Relaxed crystal structures

Cu2SnSe2S (Cc), no spin, relaxed in r2SCAN:
{"group": "Cc", "cell": {"a": 6.865, "b": 11.915, "c": 6.895, "beta": 109.83}, "sites": [["Cu", "4a", 0.375, 0.2629, 0.625], ["Cu", "4a", 0.3967, 0.4275, 0.1484], ["Sn", "4a", 0.3557, 0.0923, 0.1117], ["Se", "4a", 0.0145, 0.407, 0.0178], ["S", "4a", 0.9789, 0.0819, 0.998], ["Se", "4a", 0.5059, 0.2646, 0.9967]]}
